Relaxed crystal structures

Li3Ti4C (R-3m), relaxed in PBEsol:
{"group": "R-3m", "cell": {"a": 2.965, "c": 51.583}, "sites": [["Ti", "6c", 0, 0, 0.3104], ["Ti", "6c", 0, 0, 0.0686], ["Li", "6c", 0, 0, 0.2167], ["C", "3a", 0, 0, 0], ["Li", "3b", 0, 0, 0.5]]}

Li3Sc2V2C (R-3m), relaxed in PBEsol:
{"group": "R-3m", "cell": {"a": 3.044, "c": 51.642}, "sites": [["V", "6c", 0, 0, 0.3136], ["Sc", "6c", 0, 0, 0.0641], ["Li", "6c", 0, 0, 0.2164], ["C", "3a", 0, 0, 0], ["Li", "3b", 0, 0, 0.5]]}

Sc2Ti3CH2 (R-3m), relaxed in PBEsol:
{"group": "R-3m", "cell": {"a": 3.15, "c": 37.493}, "sites": [["Ti", "6c", 0, 0, 0.3044], ["Sc", "6c", 0, 0, 0.0995], ["H", "6c", 0, 0, 0.4509], ["C", "3a", 0, 0, 0], ["Ti", "3b", 0, 0, 0.5]]}

LiSc2Mg2Ti2C (R-3m), relaxed in PBEsol:
{"group": "R-3m", "cell": {"a": 3.097, "c": 53.741}, "sites": [["Ti", "6c", 0, 0, 0.3119], ["Sc", "6c", 0, 0, 0.4017], ["Mg", "6c", 0, 0, 0.2143], ["C", "3a", 0, 0, 0], ["Li", "3b", 0, 0, 0.5]]}
